Relaxed structures from a DFT study of the asymmetric 54.0° grain boundary (-2 -11 8)/(-4 -1 2) (Σ63) in L12 Al3Sc

They can include metastable forms and reference structures, such as a clean host or a free molecule. Learned potentials proposed many of the starting structures, and made any amorphous part.

A form of the boundary (330 Al and 110 Sc atoms), relaxed in r2SCAN:
440
Lattice="15.2907 0 0.0005 7.6453 15.0152 -0.0102 -1.127 3.0427 33.5418" pbc="T T T"
Al 0 0 0
Al 7.645 0 0
Al 6.008 10.288 0.141
Sc 13.645 10.29 0.173
Al 4.371 5.558 0.292
Al 12.019 5.57 0.282
Sc 10.378 0.847 0.42
Al 2.725 0.826 0.45
Al 8.732 11.117 0.617
Al 16.379 11.118 0.611
Al 7.105 6.397 0.738
Sc 14.747 6.4 0.758
Al 5.46 1.664 0.892
Al 13.113 1.674 0.883
Sc 19.112 11.96 1.042
Al 11.463 11.942 1.075
Al 9.828 7.229 1.177
Al 17.476 7.237 1.192
Al 8.191 2.502 1.317
Sc 15.84 2.505 1.336
Al 6.559 12.791 1.486
Al 14.192 12.775 1.51
Sc 4.918 8.065 1.609
Al 12.563 8.076 1.662
Al 3.279 3.335 1.78
Al 10.925 3.34 1.777
Al 16.926 13.627 1.933
Sc 9.278 13.618 1.96
Al 7.644 8.895 2.082
Al 15.284 8.906 2.108
Sc 6.004 4.18 2.221
Al 13.658 4.178 2.229
Al 12.01 14.436 2.401
Al 19.665 14.468 2.368
Al 18.033 9.733 2.544
Al 8.74 5 2.645
Sc 10.366 9.71 2.557
Al 16.383 5.01 2.675
Sc 7.098 0.265 2.823
Al 14.751 0.285 2.836
Al 5.488 10.563 2.949
Al 13.093 10.555 3.047
Sc 11.471 5.849 3.1
Al 3.824 5.865 3.123
Al 2.172 1.107 3.284
Al 9.837 1.115 3.253
Sc 15.832 11.385 3.45
Al 8.209 11.388 3.497
Al 6.529 6.696 3.568
Al 14.205 6.678 3.583
Al 4.911 1.939 3.72
Sc 12.575 1.962 3.727
Al 18.568 12.243 3.848
Al 10.926 12.187 3.929
Al 9.27 7.489 4
Sc 16.928 7.515 4.003
Al 7.648 2.768 4.123
Al 15.289 2.786 4.181
Al 13.637 13.023 4.34
Sc 21.313 13.07 4.308
Al 12.012 8.341 4.514
Al 4.371 8.359 4.49
Sc 2.728 3.633 4.597
Al 10.386 3.626 4.61
Al 8.72 13.865 4.807
Al 16.345 13.891 4.771
Sc 7.125 9.155 4.937
Al 5.443 4.462 5.014
Al 14.762 9.177 4.995
Al 13.116 4.481 5.062
Sc 11.433 14.725 5.197
Al 19.133 14.756 5.174
Sc 8.148 5.257 5.44
Al 9.832 9.954 5.421
Al 17.523 9.976 5.415
Al 15.854 5.289 5.491
Al 20.186 10.809 5.625
Al 6.54 0.531 5.654
Al 14.188 0.549 5.736
Al 10.895 6.111 5.914
Al 3.322 6.208 5.984
Al 1.609 1.434 6.115
Sc 9.283 1.394 6.087
Sc 12.562 10.745 6.072
Al 15.297 11.629 6.342
Sc 13.683 6.964 6.396
Al 4.368 2.242 6.513
Al 12.019 2.275 6.514
Al 5.917 7.074 6.524
Al 7.54 11.553 6.486
Sc 17.999 12.571 6.625
Al 10.256 12.397 6.685
Al 7.071 3 6.885
Al 8.751 7.658 6.867
Al 16.567 7.756 6.881
Al 13.164 13.355 7.028
Sc 14.7 3.067 7.079
Al 20.785 13.251 7.163
Al 2.226 3.913 7.457
Al 9.815 3.983 7.469
Sc 8.221 14.152 7.627
Al 15.823 14.165 7.645
Sc 4.937 4.782 7.79
Al 12.42 4.952 7.854
Al 10.871 15.226 7.912
Al 18.593 15.151 7.913
Al 6.563 9.227 8.104
Al 14.564 9.194 8.061
Al 19.595 10.776 8.126
Al 7.678 5.428 8.191
Al 15.441 5.531 8.204
Al 11.254 7.622 8.207
Al 17.018 10.116 8.227
Sc 9.396 10.053 8.294
Sc 13.606 15.664 8.554
Al 21.2 15.426 8.822
Sc 3.835 8.014 8.934
Al 1.34 1.802 8.956
Al 8.805 1.788 9.089
Al 12.293 9.875 9.066
Sc 14.326 12.049 9.209
Sc 11.453 12.905 9.247
Sc 11.637 2.718 9.277
Al 3.914 2.76 9.339
Al 19.334 13.123 9.386
Al 6.641 3.201 9.489
Al 16.934 12.448 9.517
Al 8.703 7.426 9.572
Al 16.41 7.449 9.645
Al 8.782 12.366 9.803
Al 5.952 6.49 10.016
Sc 13.564 6.721 9.984
Al 14.417 2.572 10.074
Sc 6.16 11.526 10.075
Al 10.889 5.534 10.218
Al 3.205 5.503 10.296
Al 18.662 10.596 10.62
Al 10.983 15.548 10.576
Al 18.406 15.494 10.614
Al 10.686 10.772 10.805
Al 15.739 14.727 10.753
Al 15.821 4.933 10.905
Al 8.178 9.809 10.927
Sc 15.849 9.896 10.941
Sc 8.177 4.904 11.004
Sc 8.119 14.891 10.962
Al 5.481 8.948 11.312
Al 13.145 14.042 11.323
Al 5.322 4.041 11.524
Al 12.952 4.176 11.471
Al 13.134 9.059 11.539
Al 20.756 13.984 11.483
Al 10.309 3.132 11.768
Sc 10.401 8.143 11.754
Al 18.042 8.122 11.772
Sc 2.602 3.117 11.885
Al 10.361 13.206 11.921
Sc 18.041 13.123 11.992
Al 7.559 2.282 12.084
Al 15.276 12.369 12.249
Al 7.645 7.354 12.304
Al 15.283 7.378 12.264
Al 7.66 12.353 12.343
Al 15.294 2.294 12.518
Al 4.902 1.508 12.671
Sc 12.553 1.537 12.653
Al 12.541 6.552 12.72
Sc 4.912 6.517 12.765
Al 4.949 11.493 12.772
Sc 12.572 11.56 12.756
Al 2.176 5.687 13.144
Al 9.841 5.687 13.168
Al 17.471 10.662 13.209
Al 9.801 15.679 13.22
Al 17.446 15.676 13.201
Al 9.808 10.668 13.293
Sc 14.736 4.883 13.647
Sc 7.082 9.822 13.629
Al 14.748 9.89 13.64
Sc 14.736 14.868 13.624
Al 7.07 4.852 13.654
Al 7.069 14.845 13.669
Al 4.319 4.013 14.113
Al 11.985 4.017 14.068
Al 4.361 9.011 14.067
Al 11.987 9.04 14.096
Al 12.017 14.037 14.091
Al 19.669 14.033 14.115
Sc 9.244 3.176 14.466
Al 9.276 8.177 14.523
Sc 16.924 8.189 14.507
Al 1.624 3.199 14.568
Sc 9.277 13.202 14.582
Al 16.899 13.193 14.558
Al 6.517 2.346 14.942
Al 14.145 2.351 15.004
Al 6.539 7.34 14.992
Al 14.185 7.373 14.954
Al 6.544 12.342 15.002
Al 14.19 12.367 14.977
Sc 3.798 1.509 15.443
Al 11.455 1.521 15.402
Al 3.807 6.515 15.434
Sc 11.453 6.523 15.418
Al 11.466 11.531 15.445
Sc 19.105 11.514 15.431
Al 8.72 5.673 15.86
Al 16.373 5.7 15.864
Al 8.719 10.672 15.897
Al 16.373 10.684 15.895
Al 8.714 15.7 15.884
Al 16.354 15.709 15.864
Sc 5.987 4.834 16.328
Al 13.631 4.853 16.302
Al 5.987 9.834 16.329
Sc 13.637 9.861 16.324
Sc 21.285 14.843 16.341
Al 13.64 14.869 16.335
Al 10.896 4.004 16.741
Al 3.26 4.013 16.786
Al 3.26 9.017 16.772
Al 10.905 9.017 16.772
Al 10.914 14.031 16.803
Al 18.551 14.021 16.758
Sc 0.525 3.191 17.203
Al 8.17 3.165 17.209
Sc 8.173 8.173 17.22
Al 15.823 8.201 17.215
Al 8.179 13.181 17.242
Sc 15.823 13.201 17.216
Al 5.438 7.351 17.649
Al 13.091 7.362 17.647
Al 5.456 2.326 17.68
Al 13.096 2.335 17.66
Al 5.437 12.335 17.68
Al 13.09 12.361 17.684
Sc 2.706 6.52 18.113
Al 10.344 6.503 18.099
Sc 10.357 11.511 18.126
Al 18.003 11.519 18.11
Al 10.355 16.514 18.142
Sc 18.013 16.525 18.101
Al 15.266 5.692 18.542
Al 7.665 15.683 18.54
Al 7.621 5.667 18.567
Al 7.626 10.661 18.59
Al 15.271 10.694 18.552
Al 15.293 15.689 18.602
Al 4.911 4.842 18.986
Sc 12.533 4.832 18.962
Sc 4.886 9.846 19.036
Al 12.534 9.858 19.021
Al 20.187 14.836 18.975
Sc 12.567 14.859 19.078
Al 2.141 4.002 19.429
Al 9.823 8.994 19.448
Al 17.491 14.022 19.431
Al 9.793 3.998 19.453
Al 17.449 9.024 19.477
Al 9.825 14.017 19.476
Sc 7.074 3.167 19.92
Al 14.741 3.19 19.875
Al 7.062 8.145 19.904
Sc 14.728 8.212 19.915
Sc 7.074 13.151 19.897
Al 14.741 13.183 19.89
Al 4.364 2.358 20.343
Al 12.009 2.356 20.324
Al 4.34 7.372 20.335
Al 12.002 7.367 20.251
Al 11.969 12.348 20.376
Al 19.634 12.347 20.4
Sc 9.238 6.474 20.788
Al 16.861 6.541 20.772
Al 9.269 11.483 20.824
Sc 16.898 11.518 20.779
Sc 9.257 16.498 20.891
Al 16.908 16.526 20.873
Al 6.516 15.741 21.026
Al 14.15 5.682 21.201
Al 14.165 10.681 21.24
Al 6.534 5.666 21.295
Al 6.527 10.656 21.28
Al 14.251 15.752 21.46
Al 11.449 4.828 21.623
Sc 3.769 4.912 21.552
Sc 19.208 14.918 21.659
Al 3.768 9.912 21.772
Sc 11.41 9.891 21.79
Al 11.501 14.902 21.776
Al 8.676 8.976 22.005
Al 16.488 13.994 22.02
Al 1.054 4.051 22.061
Al 8.858 13.858 22.073
Al 8.666 3.992 22.221
Al 16.329 9.087 22.231
Sc 13.633 13.13 22.54
Sc 13.691 3.144 22.582
Sc 5.962 8.139 22.603
Al 13.633 8.226 22.617
Al 5.989 13.101 22.639
Al 11.124 7.263 22.739
Al 6.071 3.308 22.791
Al 3.404 2.541 22.93
Al 3.148 7.439 22.924
Al 10.827 2.486 22.968
Al 18.605 12.532 23.248
Al 10.921 12.501 23.326
Sc 15.65 6.509 23.469
Al 15.858 11.544 23.528
Al 7.393 15.462 23.47
Sc 8.246 11.314 23.56
Al 13.029 5.668 23.741
Al 5.4 10.585 23.899
Al 4.876 5.587 24.027
Al 13.107 10.609 23.972
Al 15.169 14.834 24.055
Al 2.477 4.912 24.158
Al 17.896 15.275 24.204
Sc 10.358 5.13 24.297
Sc 7.484 5.986 24.335
Sc 10.173 15.316 24.267
Al 9.517 8.16 24.478
Al 13.005 16.246 24.455
Sc 17.975 10.021 24.61
Al 20.471 16.232 24.588
Al 0.611 2.608 24.722
Sc 8.205 2.37 24.99
Sc 12.414 7.981 25.25
Al 4.792 7.918 25.317
Al 10.556 10.413 25.337
Al 6.37 12.503 25.34
Al 2.215 7.259 25.418
Al 15.247 8.808 25.44
Al 14.132 12.607 25.353
Al 7.246 8.84 25.483
Al 10.939 2.809 25.632
Al 3.217 2.883 25.631
Al 9.391 13.082 25.69
Sc 16.874 13.252 25.754
Al 5.987 3.87 25.899
Sc 13.589 3.882 25.917
Al 11.995 14.051 26.075
Al 19.584 14.121 26.087
Al 1.025 4.783 26.381
Al 8.646 4.679 26.516
Sc 7.11 14.967 26.465
Al 5.244 10.278 26.663
Al 13.059 10.376 26.677
Al 14.74 15.035 26.659
Sc 3.811 5.464 26.919
Al 11.555 5.638 26.859
Al 15.893 10.96 27.02
Al 9.791 15.759 27.03
Al 17.442 15.792 27.031
Al 14.271 6.482 27.058
Sc 8.127 11.07 27.148
Al 6.513 6.405 27.202
Al 20.201 16.601 27.429
Sc 9.248 7.29 27.472
Sc 12.527 16.64 27.457
Al 18.488 11.826 27.56
Al 10.915 11.923 27.63
Al 7.622 17.486 27.808
Al 1.624 7.225 27.918
Al 15.27 17.503 27.89
Al 4.287 8.059 28.128
Al 11.978 8.08 28.123
Al 5.956 12.746 28.053
Sc 13.662 12.778 28.104
Sc 10.377 3.31 28.346
Al 2.677 3.279 28.37
Al 7.048 8.858 28.549
Al 8.694 13.554 28.481
Al 16.368 13.572 28.53
Sc 14.686 8.879 28.607
Al 13.09 4.17 28.737
Al 5.465 4.143 28.773
Al 11.424 14.408 28.934
Sc 19.082 14.402 28.947
Al 9.798 9.693 29.03
Al 17.439 9.676 29.054
Sc 0.497 4.964 29.236
Al 8.173 5.011 29.204
Al 6.521 15.249 29.363
Al 14.162 15.267 29.421
Sc 4.882 10.52 29.541
Al 12.54 10.546 29.544
Al 10.884 5.847 29.615
Al 3.242 5.792 29.696
Sc 9.235 16.073 29.817
Al 16.9 16.096 29.824
Al 13.601 6.647 30.047
Al 15.282 11.338 29.976
Al 7.605 11.357 29.961
Sc 5.978 6.649 30.094
Al 11.973 16.92 30.291
Al 19.638 16.928 30.259
Sc 10.34 12.186 30.444
Al 17.986 12.17 30.421
Al 8.717 7.479 30.497
Al 16.323 7.472 30.595
Al 7.06 17.749 30.708
Sc 14.713 17.769 30.721
Al 5.427 13.024 30.869
Al 13.07 13.034 30.899
Al 3.777 8.301 31
Sc 11.444 8.324 30.987
Al 9.801 3.599 31.143
Al 2.145 3.566 31.176
Al 8.152 13.857 31.314
Sc 15.806 13.855 31.323
Al 6.526 9.129 31.436
Al 14.166 9.14 31.462
Al 4.884 4.408 31.611
Sc 12.532 4.417 31.584
Al 10.886 14.695 31.767
Al 18.532 14.7 31.764
Al 9.247 9.959 31.882
Sc 16.893 9.969 31.935
Al 7.618 5.26 32.034
Al 15.252 5.243 32.058
Sc 5.97 15.53 32.207
Al 13.619 15.532 32.227
Al 4.334 10.798 32.352
Al 11.983 10.805 32.367
Sc 2.699 6.074 32.502
Al 10.347 6.093 32.469
Al 8.697 16.36 32.661
Al 16.35 16.37 32.652
Sc 7.063 11.634 32.786
Al 14.706 11.637 32.805
Al 5.432 6.917 32.933
Al 13.078 6.917 32.927
Sc 11.433 17.187 33.124
Al 19.085 17.209 33.094
Al 9.791 12.465 33.262
Al 17.439 12.477 33.252
Sc 8.165 7.744 33.371
Al 15.802 7.746 33.403

A form of the boundary (306 Al and 102 Sc atoms), relaxed in r2SCAN:
408
Lattice="15.2907 0 -0.0117 7.6453 15.0152 -0.0063 4.8984 2.2694 31.1209" pbc="T T T"
Sc 3.823 7.508 0
Al 11.468 7.508 0
Al 2.195 2.783 0.133
Al 9.823 2.789 0.121
Sc 8.193 13.065 0.302
Al 15.833 13.06 0.324
Al 6.559 8.342 0.44
Al 14.199 8.343 0.462
Sc 4.929 3.617 0.558
Al 12.546 3.618 0.587
Al 10.936 13.898 0.746
Al 18.552 13.898 0.754
Sc 9.29 9.176 0.879
Al 16.927 9.176 0.916
Al 7.651 4.458 1.012
Al 15.29 4.452 1.036
Sc 13.656 14.73 1.2
Al 21.281 14.738 1.179
Al 12.02 10.007 1.367
Al 19.656 10.012 1.36
Sc 10.365 5.3 1.482
Al 18.03 5.285 1.476
Al 8.73 0.545 1.638
Al 1.102 0.558 1.619
Al 7.109 10.843 1.799
Sc 14.747 10.821 1.848
Al 5.474 6.121 1.913
Al 13.099 6.123 1.931
Al 3.834 1.393 2.068
Sc 11.449 1.383 2.087
Al 9.859 11.671 2.216
Al 17.467 11.665 2.303
Al 8.204 6.981 2.39
Sc 15.836 6.962 2.38
Al 6.555 2.228 2.511
Al 14.194 2.228 2.5
Sc 20.196 12.501 2.692
Al 18.581 7.784 2.829
Al 12.573 12.504 2.751
Al 10.902 7.814 2.854
Al 9.275 3.067 2.97
Sc 16.947 3.058 2.957
Al 7.635 13.355 3.098
Al 15.29 13.317 3.176
Sc 6.018 8.623 3.256
Al 13.657 8.61 3.325
Al 4.385 3.891 3.383
Al 11.993 3.899 3.393
Al 18 14.138 3.607
Sc 10.38 14.185 3.57
Sc 7.109 4.755 3.846
Al 16.385 9.431 3.82
Al 8.744 9.477 3.77
Al 14.751 4.737 3.85
Al 13.088 14.996 4.042
Al 20.702 15.007 4
Sc 11.489 10.279 4.231
Al 19.147 10.284 4.244
Al 9.815 5.599 4.31
Al 17.495 5.56 4.286
Sc 8.168 0.841 4.447
Al 15.847 0.852 4.415
Al 4.962 6.394 4.732
Sc 12.532 6.398 4.749
Al 6.595 11.097 4.654
Al 14.2 11.078 4.726
Al 3.264 1.649 4.944
Al 10.88 1.643 4.935
Al 9.25 11.943 4.897
Al 15.315 7.181 5.25
Sc 16.908 11.9 5.226
Al 5.992 2.547 5.308
Sc 13.636 2.511 5.293
Al 7.701 7.329 5.272
Sc 18.086 7.985 5.637
Al 19.65 12.734 5.627
Al 16.415 3.363 5.738
Al 11.899 12.714 5.719
Al 8.745 3.386 5.783
Al 10.288 8.205 5.836
Al 14.623 13.566 5.935
Sc 22.333 13.71 5.853
Al 5.606 8.855 6.115
Al 11.43 4.127 6.179
Sc 3.836 4.15 6.197
Al 13.148 8.83 6.199
Al 17.51 14.407 6.374
Al 9.811 14.384 6.49
Al 14.178 4.987 6.637
Al 6.591 5.067 6.713
Al 15.933 9.513 6.715
Sc 12.557 15.308 6.849
Al 20.142 15.304 6.806
Al 15.309 1.28 7.12
Al 7.551 1.396 7.146
Al 17.029 5.847 7.124
Al 18.785 10.372 7.116
Sc 9.317 5.925 7.154
Al 10.844 10.441 7.388
Al 21.303 11.238 7.413
Al 8.565 11.904 7.38
Al 12.078 6.557 7.517
Al 4.427 6.54 7.558
Sc 13.727 11.273 7.589
Sc 10.26 1.737 7.846
Al 2.653 1.712 7.907
Sc 8.015 9.206 8.148
Al 13.091 2.805 8.195
Al 5.589 2.94 8.161
Sc 14.846 7.223 8.254
Al 16.776 11.453 8.445
Sc 15.891 3.76 8.492
Al 8.212 3.872 8.591
Sc 15.628 14.157 8.569
Al 23.34 14.264 8.622
Al 20.857 13.551 8.681
Al 10.975 4.259 8.837
Al 20.554 8.746 8.809
Al 12.663 8.822 8.929
Al 18.306 13.689 8.942
Sc 17.756 8.205 9.075
Al 12.926 13.594 9.081
Al 3.409 4.103 9.155
Al 10.155 7.83 9.237
Al 7.284 6.747 9.438
Sc 10.267 12.82 9.356
Al 7.429 1.75 9.835
Al 7.42 11.824 9.812
Al 14.895 1.664 9.857
Al 12.259 0.996 10.096
Sc 19.767 11.225 10.054
Al 14.851 11.996 10.079
Sc 4.58 1.147 10.189
Al 4.634 6.313 10.198
Al 12.305 11.147 10.222
Sc 12.278 6.241 10.281
Al 16.899 5.603 10.445
Al 9.571 10.238 10.562
Al 9.445 5.326 10.666
Al 9.542 15.275 10.665
Al 17.244 15.405 10.679
Al 14.403 4.383 10.926
Al 17.15 10.299 10.854
Al 6.82 9.405 10.985
Sc 6.705 4.385 11.054
Sc 14.42 9.442 11.114
Sc 22.128 14.346 11.214
Al 14.461 14.451 11.19
Al 11.675 3.601 11.415
Al 19.367 8.7 11.486
Al 11.713 8.659 11.589
Al 11.751 13.646 11.603
Al 19.406 13.659 11.584
Al 4.097 3.587 11.696
Al 9.002 2.822 11.915
Sc 16.65 2.844 11.86
Al 16.634 7.855 11.896
Sc 8.997 7.796 11.977
Al 9.034 12.77 12.01
Sc 16.693 12.85 12.017
Al 13.897 1.941 12.401
Al 6.266 6.973 12.374
Al 13.937 6.981 12.423
Al 21.548 11.903 12.408
Al 6.253 1.951 12.454
Al 13.899 11.969 12.568
Sc 18.803 6.175 12.849
Al 3.51 1.13 12.883
Sc 11.186 1.144 12.905
Al 11.162 6.146 12.889
Sc 11.165 11.123 12.904
Al 18.839 11.166 12.876
Al 16.081 5.312 13.248
Al 8.406 5.298 13.311
Al 8.439 10.293 13.297
Al 23.756 15.312 13.331
Al 16.071 10.335 13.379
Al 16.104 15.32 13.354
Sc 13.356 4.471 13.69
Al 5.706 4.487 13.776
Al 13.355 9.476 13.808
Sc 21.015 9.464 13.751
Sc 13.363 14.497 13.836
Al 21.01 14.47 13.801
Al 10.612 3.648 14.176
Al 18.239 3.656 14.206
Al 10.618 8.634 14.247
Al 18.275 8.66 14.18
Al 10.635 13.636 14.249
Al 18.287 13.652 14.244
Al 15.554 2.806 14.611
Sc 15.554 7.812 14.637
Sc 7.884 2.803 14.672
Al 7.897 7.809 14.669
Al 15.556 12.82 14.72
Sc 23.201 12.793 14.671
Al 5.147 1.983 15.118
Al 12.822 1.977 15.077
Al 12.813 6.971 15.088
Al 20.455 6.988 15.098
Al 20.472 11.964 15.126
Al 12.812 11.977 15.173
Sc 10.061 6.133 15.55
Al 17.73 6.155 15.525
Al 10.083 1.134 15.562
Sc 17.728 1.134 15.551
Al 10.081 11.129 15.599
Sc 17.749 11.15 15.575
Al 7.338 5.32 15.999
Al 14.998 5.307 15.951
Al 7.356 10.296 16.027
Al 14.997 10.313 16.036
Al 14.988 15.307 16.048
Al 22.664 15.3 16.007
Al 12.255 4.464 16.405
Sc 4.61 4.49 16.453
Sc 12.256 9.471 16.487
Al 19.913 9.475 16.455
Al 12.256 14.478 16.514
Sc 19.927 14.481 16.453
Al 9.524 3.632 16.881
Al 17.175 3.648 16.875
Al 9.535 8.624 16.944
Al 17.192 8.65 16.877
Al 9.572 13.628 16.919
Al 17.199 13.636 16.948
Al 6.8 2.813 17.324
Sc 14.448 2.787 17.289
Al 14.456 7.808 17.317
Al 22.105 12.797 17.348
Sc 6.795 7.819 17.374
Sc 14.454 12.813 17.434
Al 11.739 6.949 17.746
Al 4.054 1.972 17.793
Al 11.707 1.963 17.77
Al 19.372 6.991 17.828
Al 19.405 11.986 17.814
Al 11.73 11.972 17.876
Al 8.971 6.118 18.249
Sc 16.645 6.161 18.221
Al 16.648 11.138 18.236
Sc 16.624 16.14 18.22
Al 24.3 16.153 18.241
Sc 9.007 11.109 18.276
Al 13.911 5.314 18.557
Al 6.263 5.38 18.717
Al 13.873 10.303 18.702
Al 13.913 15.342 18.723
Al 21.557 15.332 18.671
Al 21.544 10.31 18.75
Sc 11.117 4.433 19.108
Al 18.777 4.514 19.115
Sc 18.814 9.488 19.148
Al 11.176 9.429 19.229
Al 18.808 14.462 19.21
Sc 11.16 14.439 19.265
Al 23.713 13.697 19.428
Al 8.405 3.624 19.541
Al 16.059 3.638 19.522
Al 16.098 8.625 19.536
Al 8.443 8.584 19.639
Al 16.136 13.683 19.71
Al 13.349 2.832 19.934
Sc 5.683 2.937 19.911
Sc 13.391 7.842 20.011
Al 20.99 7.879 20.14
Sc 21.106 12.899 20.07
Al 13.407 12.9 20.199
Al 10.661 6.984 20.271
Al 10.567 1.879 20.446
Al 18.268 2.008 20.46
Al 18.366 11.957 20.459
Al 18.24 7.046 20.562
Al 10.912 11.68 20.679
Sc 15.533 11.042 20.844
Al 15.506 6.137 20.902
Al 23.176 10.97 20.927
Sc 23.231 16.137 20.936
Al 12.959 5.288 21.046
Al 15.551 16.288 21.028
Sc 8.043 6.059 21.07
Al 20.39 5.46 21.313
Al 20.382 15.534 21.289
Al 12.915 15.619 21.267
Al 20.526 10.536 21.687
Sc 17.544 4.464 21.768
Al 17.656 9.454 21.888
Al 14.884 3.69 22.044
Sc 10.055 9.079 22.05
Al 24.402 13.181 21.969
Al 9.504 3.594 22.183
Al 15.147 8.461 22.196
Al 7.257 8.538 22.316
Al 16.836 13.025 22.288
Al 6.954 3.733 22.443
Al 4.471 3.02 22.502
Al 19.599 13.412 22.534
Sc 12.183 3.126 22.555
Sc 11.919 13.524 22.633
Al 11.034 5.831 22.68
Sc 12.965 10.061 22.87
Al 14.72 14.479 22.93
Sc 19.796 8.077 22.976
Al 22.222 14.344 22.964
Al 25.158 15.572 23.218
Sc 17.55 15.546 23.279
Sc 14.083 6.01 23.536
Al 15.732 10.727 23.608
Al 23.384 10.744 23.567
Al 19.245 5.38 23.745
Al 6.507 6.045 23.712
Al 16.966 6.843 23.737
Al 9.025 6.912 24.008
Al 10.782 11.437 24.001
Sc 18.494 11.359 23.971
Al 20.26 15.887 23.979
Al 12.501 16.004 24.004
Al 7.668 1.979 24.319
Sc 15.254 1.976 24.276
Al 11.878 7.771 24.41
Al 21.22 12.216 24.412
Al 13.633 12.297 24.488
Al 18 2.9 24.635
Al 10.3 2.877 24.75
Al 14.663 8.454 24.925
Sc 23.975 13.134 24.928
Al 16.381 13.156 24.946
Al 22.205 8.429 25.01
Al 13.188 3.718 25.189
Sc 5.477 3.574 25.272
Al 17.522 9.078 25.289
Al 19.066 13.897 25.342
Al 15.912 4.57 25.406
Al 11.396 13.92 25.387
Al 8.161 4.55 25.498
Sc 9.724 9.298 25.487
Al 21.819 14.736 25.817
Sc 14.174 14.772 25.832
Sc 10.902 5.384 25.899
Al 20.11 9.954 25.852
Al 12.496 10.102 25.875
Al 18.561 5.341 26.228
Al 16.93 15.641 26.19
Al 24.547 15.634 26.18
Al 13.611 6.206 26.399
Sc 15.278 10.886 26.375
Al 22.848 10.89 26.393
Al 21.216 6.187 26.47
Al 11.963 16.432 26.71
Sc 19.642 16.443 26.678
Al 10.315 11.724 26.839
Al 17.996 11.685 26.815
Al 8.664 7 26.881
Sc 16.322 7.004 26.894
Al 7.108 2.276 27.125
Al 14.722 2.288 27.082
Al 11.426 7.853 27.305
Al 13.06 12.546 27.274
Sc 20.702 12.528 27.279
Al 19.067 7.807 27.354
Al 9.81 3.145 27.517
Sc 17.431 3.099 27.555
Al 15.818 13.385 27.732
Al 23.426 13.392 27.742
Al 14.153 8.674 27.8
Al 12.521 3.967 27.948
Sc 21.792 8.661 27.869
Al 20.175 3.928 28.027
Sc 10.863 14.225 28.167
Al 18.536 14.217 28.155
Al 9.23 9.5 28.296
Al 16.908 9.47 28.271
Sc 7.615 4.783 28.432
Al 15.237 4.78 28.374
Al 13.617 15.056 28.625
Al 21.256 15.055 28.614
Sc 11.975 10.322 28.745
Al 19.607 10.303 28.734
Al 10.343 5.619 28.822
Al 17.951 5.612 28.909
Sc 16.362 15.9 29.037
Al 23.977 15.891 29.056
Al 14.712 11.16 29.193
Al 22.336 11.163 29.212
Al 20.701 6.44 29.326
Sc 13.064 6.462 29.277
Al 19.081 16.738 29.486
Al 26.709 16.726 29.506
Al 9.781 11.999 29.649
Sc 17.445 11.984 29.643
Al 8.154 7.271 29.765
Al 15.791 7.276 29.758
Al 6.529 2.546 29.945
Sc 14.154 2.553 29.925
Al 12.521 12.832 30.088
Al 20.16 12.826 30.113
Al 10.884 8.108 30.209
Sc 18.52 8.108 30.245
Al 9.258 3.385 30.37
Al 16.875 3.386 30.379
Al 15.264 13.666 30.538
Sc 22.881 13.667 30.566
Al 13.612 8.94 30.663
Al 21.252 8.942 30.685
Al 11.978 4.223 30.801
Sc 19.617 4.219 30.823
Al 17.988 14.495 31.003
Al 25.616 14.5 30.991
